Relaxed surfaces of PaRuSi2 (Cmcm)

Miller indices refer to the conventional cell with roughly a = 4.1 Å, b = 16.4 Å, c = 4.1 Å. A slab's termination, or an adsorbate's site, needn't be the most stable one. Unless it was free, the lattice is the bulk crystal's, which may come from another functional.

A (010) slab (2 Pa, 2 Ru and 4 Si atoms), relaxed in RPBE:
8
Lattice="4.1069 0 0 0 4.1763 0 0 0 22.6663" pbc="T T F"
Si 0 3.132 7.805
Pa 2.053 1.044 8.956
Si 0 3.132 10.115
Ru 0 1.044 11.312
Ru 2.053 3.132 11.355
Si 2.053 1.044 12.552
Pa 0 3.132 13.71
Si 2.053 1.044 14.861

A (010) slab with H added as an adsorbate (1 H, 4 Pa, 4 Ru and 8 Si atoms), relaxed in RPBE with the first 10 atoms held:
17
Lattice="4.1069 4.1763 0 -4.1069 4.1763 0 0 0 22.6663" pbc="T T F"
Si 0 3.132 6.555
Si 0 7.309 6.555
Pa -2.053 5.22 7.706
Pa 2.053 5.22 7.706
Si 0 3.132 8.865
Si 0 7.309 8.865
Ru 0 1.044 10.062
Ru -2.053 3.132 10.105
Ru 2.053 3.132 10.105
Ru 0 5.22 10.062
Si -2.053 5.208 11.286
Si 2.053 5.229 11.303
Pa 0.038 3.128 12.44
Pa -0.038 7.305 12.44
Si -2.053 5.055 13.634
Si 2.053 5.262 13.62
H 2.053 2.508 13.809

A (010) slab with H added as an adsorbate (1 H, 4 Pa, 4 Ru and 8 Si atoms), relaxed in RPBE with the first 10 atoms held:
17
Lattice="4.1069 4.1763 0 -4.1069 4.1763 0 0 0 22.6663" pbc="T T F"
Si 0 3.132 6.555
Si 0 7.309 6.555
Pa -2.053 5.22 7.706
Pa 2.053 5.22 7.706
Si 0 3.132 8.865
Si 0 7.309 8.865
Ru 0 1.044 10.062
Ru -2.053 3.132 10.105
Ru 2.053 3.132 10.105
Ru 0 5.22 10.062
Si -2.064 5.22 11.294
Si 2.064 5.22 11.294
Pa 0 3.174 12.448
Pa 0 7.267 12.447
Si -2.055 5.22 13.627
Si 2.055 5.22 13.627
H 0 5.221 13.684

A (010) slab with CO added as an adsorbate (1 C, 1 O, 4 Pa, 4 Ru and 8 Si atoms), relaxed in RPBE with the first 10 atoms held:
18
Lattice="4.1069 4.1763 0 -4.1069 4.1763 0 0 0 22.6663" pbc="T T F"
Si 0 3.132 6.555
Si 0 7.309 6.555
Pa -2.053 5.22 7.706
Pa 2.053 5.22 7.706
Si 0 3.132 8.865
Si 0 7.309 8.865
Ru 0 1.044 10.062
Ru -2.053 3.132 10.105
Ru 2.053 3.132 10.105
Ru 0 5.22 10.062
Si -2.055 5.221 11.296
Si 2.055 5.221 11.296
Pa 0 7.315 12.418
Pa 0 3.152 12.552
Si -2.054 5.236 13.612
Si 2.055 5.236 13.612
C 0.003 3.5 15.063
O 0.004 3.58 16.214

A (010) slab with CO added as an adsorbate (1 C, 1 O, 4 Pa, 4 Ru and 8 Si atoms), relaxed in RPBE with the first 10 atoms held:
18
Lattice="4.1069 4.1763 0 -4.1069 4.1763 0 0 0 22.6663" pbc="T T F"
Si 0 3.132 6.555
Si 0 7.309 6.555
Pa -2.053 5.22 7.706
Pa 2.053 5.22 7.706
Si 0 3.132 8.865
Si 0 7.309 8.865
Ru 0 1.044 10.062
Ru -2.053 3.132 10.105
Ru 2.053 3.132 10.105
Ru 0 5.22 10.062
Si -2.038 5.224 11.257
Si 2.038 5.224 11.257
Pa 0 3.059 12.559
Pa 0.001 7.543 12.701
Si -1.923 5.178 13.603
Si 1.924 5.178 13.603
C 0 1.061 14.076
O 0.001 2.238 14.691

A (010) slab with CO added as an adsorbate (1 C, 1 O, 4 Pa, 4 Ru and 8 Si atoms), relaxed in RPBE with the first 10 atoms held:
18
Lattice="4.1069 4.1763 0 -4.1069 4.1763 0 0 0 22.6663" pbc="T T F"
Si 0 3.132 6.555
Si 0 7.309 6.555
Pa -2.053 5.22 7.706
Pa 2.053 5.22 7.706
Si 0 3.132 8.865
Si 0 7.309 8.865
Ru 0 1.044 10.062
Ru -2.053 3.132 10.105
Ru 2.053 3.132 10.105
Ru 0 5.22 10.062
Si -2.039 5.223 11.298
Si 2.041 5.216 11.289
Pa 0.045 7.36 12.439
Pa -0.114 3.16 12.549
Si -2.155 5.297 13.694
Si 2 5.263 13.695
C -2.221 3.033 13.837
O -1.304 3.879 14.545
